Relaxed crystal structures

NaZn2GaTe4 (I-42m), relaxed in HSE06:
{"group": "I-42m", "cell": {"a": 6.47, "c": 12.046}, "sites": [["Na", "2a", 0, 0, 0], ["Zn", "4d", 0, 0.5, 0.25], ["Ga", "2b", 0, 0, 0.5], ["Te", "8i", 0.2282, 0.2282, 0.3677]]}

Mg2CdZnO4 (I-42m), relaxed in HSE06:
{"group": "I-42m", "cell": {"a": 4.711, "c": 9.259}, "sites": [["Mg", "4d", 0, 0.5, 0.25], ["Cd", "2a", 0, 0, 0], ["Zn", "2b", 0, 0, 0.5], ["O", "8i", 0.2316, 0.2316, 0.3652]]}

Li2ZnSnTe4 (I-42m), relaxed in HSE06:
{"group": "I-42m", "cell": {"a": 6.189, "c": 13.024}, "sites": [["Li", "4d", 0, 0.5, 0.25], ["Zn", "2a", 0, 0, 0], ["Sn", "2b", 0, 0, 0.5], ["Te", "8i", 0.2441, 0.2441, 0.1248]]}

NaCd2InTe4 (I-42m), relaxed in HSE06:
{"group": "I-42m", "cell": {"a": 6.781, "c": 12.859}, "sites": [["Na", "2a", 0, 0, 0], ["Cd", "4d", 0, 0.5, 0.25], ["In", "2b", 0, 0, 0.5], ["Te", "8i", 0.2354, 0.2354, 0.3712]]}

AgZn2InPo4 (I-42m), relaxed in HSE06:
{"group": "I-42m", "cell": {"a": 6.519, "c": 13.038}, "sites": [["Ag", "2a", 0, 0, 0], ["Zn", "4d", 0, 0.5, 0.25], ["In", "2b", 0, 0, 0.5], ["Po", "8i", 0.2475, 0.2475, 0.1324]]}
